Relaxed surfaces of LiNiSn (P21/m)

Miller indices refer to the conventional cell with roughly a = 9.4 Å, b = 4.4 Å, c = 9.7 Å, beta = 110.7°. A slab's termination, or an adsorbate's site, needn't be the most stable one. Unless it was free, the lattice is the bulk crystal's, which may come from another functional.

A (10-2) slab (16 Li, 16 Ni and 16 Sn atoms), relaxed in RPBE with the first 18 atoms held:
48
Lattice="4.4361 0 0 0 17.9142 0 0 0 23.7777" pbc="T T F"
Sn 1.109 10.447 9.968
Sn 3.327 13.684 10.204
Li 1.109 17.81 10.336
Ni 3.327 16.324 10.525
Li 3.327 3.559 10.751
Li 1.109 7.576 11.223
Ni 1.109 12.726 11.45
Li 3.327 11.239 11.639
Sn 1.109 15.366 11.771
Sn 3.327 0.688 12.007
Ni 1.109 2.147 12.066
Sn 1.109 4.772 12.136
Ni 3.327 6.044 12.568
Ni 1.109 10.043 12.571
Sn 3.327 8.651 12.776
Li 3.327 13.716 12.988
Li 3.327 3.237 13.378
Li 1.109 17.581 13.464
Sn 3.327 9.121 7.262
Sn 1.109 12.99 7.304
Ni 1.109 10.385 7.432
Ni 3.327 14.284 7.769
Sn 3.327 16.915 7.835
Ni 1.109 0.276 7.991
Li 3.327 3.94 8.058
Li 1.109 7.679 8.386
Li 3.327 11.605 8.378
Li 1.109 15.465 8.826
Sn 1.109 2.508 9.265
Ni 3.327 1.098 9.374
Ni 1.109 5.076 9.551
Sn 3.327 6.355 9.704
Ni 3.327 8.985 9.969
Li 1.109 7.281 13.916
Sn 1.109 12.221 14.076
Ni 3.327 10.799 14.192
Ni 1.109 14.829 14.291
Ni 3.327 0.724 14.652
Sn 1.109 2.062 14.846
Ni 1.109 4.642 14.804
Sn 3.327 16.054 14.751
Sn 3.327 5.819 15.212
Ni 3.327 8.379 15.405
Li 1.109 9.827 15.375
Li 3.327 13.291 15.635
Li 1.109 17.342 16.052
Li 3.327 3.174 16.199
Sn 1.109 7.359 16.844

A (10-2) slab (16 Li, 16 Ni and 16 Sn atoms), relaxed in RPBE with the first 31 atoms held:
48
Lattice="4.4361 0 0 0 17.9142 0 0 0 23.7777" pbc="T T F"
Sn 3.327 9.121 6.012
Sn 1.109 12.99 6.054
Ni 1.109 10.385 6.182
Ni 3.327 14.284 6.519
Sn 3.327 16.915 6.585
Ni 1.109 0.276 6.741
Li 3.327 3.94 6.808
Li 1.109 7.679 7.136
Li 3.327 11.605 7.128
Li 1.109 15.465 7.576
Sn 1.109 2.508 8.015
Ni 3.327 1.098 8.124
Ni 1.109 5.076 8.301
Sn 3.327 6.355 8.454
Ni 3.327 8.985 8.719
Sn 1.109 10.447 8.718
Sn 3.327 13.684 8.954
Li 1.109 17.81 9.086
Ni 3.327 16.324 9.275
Li 3.327 3.559 9.501
Li 1.109 7.576 9.973
Ni 1.109 12.726 10.2
Li 3.327 11.239 10.389
Sn 1.109 15.366 10.521
Sn 3.327 0.688 10.757
Ni 1.109 2.147 10.816
Sn 1.109 4.772 10.886
Ni 3.327 6.044 11.318
Ni 1.109 10.043 11.321
Sn 3.327 8.651 11.526
Li 3.327 13.716 11.738
Li 1.109 17.54 12.198
Li 3.327 3.367 12.272
Li 1.109 7.285 12.672
Sn 1.109 12.22 12.825
Ni 3.327 10.796 12.946
Ni 1.109 14.827 13.043
Ni 3.327 0.727 13.396
Sn 3.327 16.053 13.509
Sn 1.109 2.061 13.589
Ni 1.109 4.651 13.572
Sn 3.327 5.835 13.98
Li 1.109 9.834 14.134
Ni 3.327 8.395 14.159
Li 3.327 13.287 14.387
Li 1.109 17.349 14.797
Li 3.327 3.169 14.99
Sn 1.109 7.369 15.607

A (10-2) slab with H added as an adsorbate (1 H, 32 Li, 32 Ni and 32 Sn atoms), relaxed in RPBE with the first 62 atoms held:
97
Lattice="8.8721 0 0 0 17.9142 0 0 0 23.7777" pbc="T T F"
Sn 3.327 9.121 6.012
Sn 7.763 9.121 6.012
Sn 1.109 12.99 6.054
Sn 5.545 12.99 6.054
Ni 1.109 10.385 6.182
Ni 5.545 10.385 6.182
Ni 3.327 14.284 6.519
Ni 7.763 14.284 6.519
Sn 3.327 16.915 6.585
Sn 7.763 16.915 6.585
Ni 1.109 0.276 6.741
Ni 5.545 0.276 6.741
Li 3.327 3.94 6.808
Li 7.763 3.94 6.808
Li 1.109 7.679 7.136
Li 5.545 7.679 7.136
Li 3.327 11.605 7.128
Li 7.763 11.605 7.128
Li 1.109 15.465 7.576
Li 5.545 15.465 7.576
Sn 1.109 2.508 8.015
Sn 5.545 2.508 8.015
Ni 3.327 1.098 8.124
Ni 7.763 1.098 8.124
Ni 1.109 5.076 8.301
Ni 5.545 5.076 8.301
Sn 3.327 6.355 8.454
Sn 7.763 6.355 8.454
Ni 3.327 8.985 8.719
Ni 7.763 8.985 8.719
Sn 1.109 10.447 8.718
Sn 5.545 10.447 8.718
Sn 3.327 13.684 8.954
Sn 7.763 13.684 8.954
Li 1.109 17.81 9.086
Li 5.545 17.81 9.086
Ni 3.327 16.324 9.275
Ni 7.763 16.324 9.275
Li 3.327 3.559 9.501
Li 7.763 3.559 9.501
Li 1.109 7.576 9.973
Li 5.545 7.576 9.973
Ni 1.109 12.726 10.2
Ni 5.545 12.726 10.2
Li 3.327 11.239 10.389
Li 7.763 11.239 10.389
Sn 1.109 15.366 10.521
Sn 5.545 15.366 10.521
Sn 3.327 0.688 10.757
Sn 7.763 0.688 10.757
Ni 1.109 2.147 10.816
Ni 5.545 2.147 10.816
Sn 1.109 4.772 10.886
Sn 5.545 4.772 10.886
Ni 3.327 6.044 11.318
Ni 7.763 6.044 11.318
Ni 1.109 10.043 11.321
Ni 5.545 10.043 11.321
Sn 3.327 8.651 11.526
Sn 7.763 8.651 11.526
Li 3.327 13.716 11.738
Li 7.763 13.716 11.738
Li 1.108 17.526 12.199
Li 5.546 17.526 12.199
Li 7.763 3.348 12.269
Li 3.327 3.359 12.277
Li 1.112 7.283 12.678
Li 5.543 7.283 12.678
Sn 1.109 12.205 12.811
Sn 5.545 12.205 12.811
Ni 3.327 10.775 13.042
Ni 7.763 10.781 12.967
Ni 1.108 14.815 13.039
Ni 5.546 14.815 13.039
Ni 3.327 0.701 13.406
Ni 7.763 0.698 13.407
Sn 3.327 16.03 13.512
Sn 7.763 16.031 13.517
Sn 1.109 2.039 13.588
Sn 5.545 2.039 13.588
Ni 1.106 4.622 13.57
Ni 5.548 4.622 13.57
Sn 3.327 5.825 13.982
Sn 7.763 5.818 13.955
Ni 3.327 8.377 14.19
Ni 7.763 8.398 14.153
Li 1.166 9.836 14.196
Li 5.488 9.836 14.196
Li 3.327 13.263 14.378
Li 7.763 13.263 14.378
H 3.327 9.998 14.512
Li 1.108 17.322 14.801
Li 5.546 17.322 14.801
Li 3.327 3.175 14.993
Li 7.763 3.162 14.994
Sn 1.066 7.292 15.605
Sn 5.588 7.292 15.605

A (10-2) slab with H added as an adsorbate (1 H, 32 Li, 32 Ni and 32 Sn atoms), relaxed in RPBE with the first 58 atoms held:
97
Lattice="8.8721 0 0 0 17.9142 0 0 0 23.7777" pbc="T T F"
Sn 1.109 7.359 5.684
Sn 5.545 7.359 5.684
Li 3.327 3.174 6.329
Li 7.763 3.174 6.329
Li 1.109 17.342 6.476
Li 5.545 17.342 6.476
Li 3.327 13.291 6.893
Li 7.763 13.291 6.893
Ni 3.327 8.379 7.123
Ni 7.763 8.379 7.123
Li 1.109 9.827 7.152
Li 5.545 9.827 7.152
Sn 3.327 5.819 7.316
Sn 7.763 5.819 7.316
Sn 1.109 2.062 7.682
Sn 5.545 2.062 7.682
Ni 1.109 4.642 7.724
Ni 5.545 4.642 7.724
Sn 3.327 16.054 7.776
Sn 7.763 16.054 7.776
Ni 3.327 0.724 7.876
Ni 7.763 0.724 7.876
Ni 1.109 14.829 8.236
Ni 5.545 14.829 8.236
Ni 3.327 10.799 8.336
Ni 7.763 10.799 8.336
Sn 1.109 12.221 8.452
Sn 5.545 12.221 8.452
Li 1.109 7.281 8.612
Li 5.545 7.281 8.612
Li 3.327 3.237 9.15
Li 7.763 3.237 9.15
Li 1.109 17.581 9.064
Li 5.545 17.581 9.064
Li 3.327 13.716 9.54
Li 7.763 13.716 9.54
Sn 3.327 8.651 9.752
Sn 7.763 8.651 9.752
Ni 3.327 6.044 9.959
Ni 7.763 6.044 9.959
Ni 1.109 10.043 9.957
Ni 5.545 10.043 9.957
Sn 1.109 4.772 10.392
Sn 5.545 4.772 10.392
Sn 3.327 0.688 10.521
Sn 7.763 0.688 10.521
Ni 1.109 2.147 10.462
Ni 5.545 2.147 10.462
Sn 1.109 15.366 10.757
Sn 5.545 15.366 10.757
Li 3.327 11.239 10.889
Li 7.763 11.239 10.889
Ni 1.109 12.726 11.078
Ni 5.545 12.726 11.078
Li 1.109 7.576 11.304
Li 5.545 7.576 11.304
Li 3.327 3.559 11.776
Li 7.763 3.559 11.776
Ni 3.331 16.349 12.038
Ni 7.76 16.349 12.037
Li 1.108 17.785 12.098
Li 5.545 17.818 12.1
Sn 3.327 13.727 12.334
Sn 7.764 13.727 12.334
Sn 1.109 10.328 12.465
Sn 5.546 10.318 12.467
Sn 3.361 6.412 12.748
Sn 7.732 6.41 12.75
Ni 5.546 5.062 12.975
Ni 1.111 5.085 13.102
Ni 3.32 9.021 13.149
Ni 7.771 9.02 13.148
Ni 3.337 1.063 13.151
Ni 7.753 1.064 13.152
Sn 1.109 2.436 13.189
Sn 5.544 2.5 13.302
Li 1.111 15.418 13.728
Li 5.547 15.419 13.723
Li 3.33 11.553 14.043
Li 7.763 11.553 14.043
Li 1.11 7.538 14.326
Li 5.543 7.66 14.252
Ni 1.111 0.209 14.477
Ni 5.548 0.214 14.476
Li 3.206 4.018 14.467
Li 7.883 4.014 14.467
H 1.121 5.318 14.625
Sn 3.329 16.877 14.717
Sn 7.766 16.877 14.716
Ni 3.326 14.21 14.801
Ni 7.767 14.21 14.801
Ni 1.11 10.26 14.953
Ni 5.546 10.286 14.963
Sn 1.111 12.857 15.253
Sn 5.546 12.872 15.252
Sn 3.331 9.324 15.734
Sn 7.762 9.322 15.732
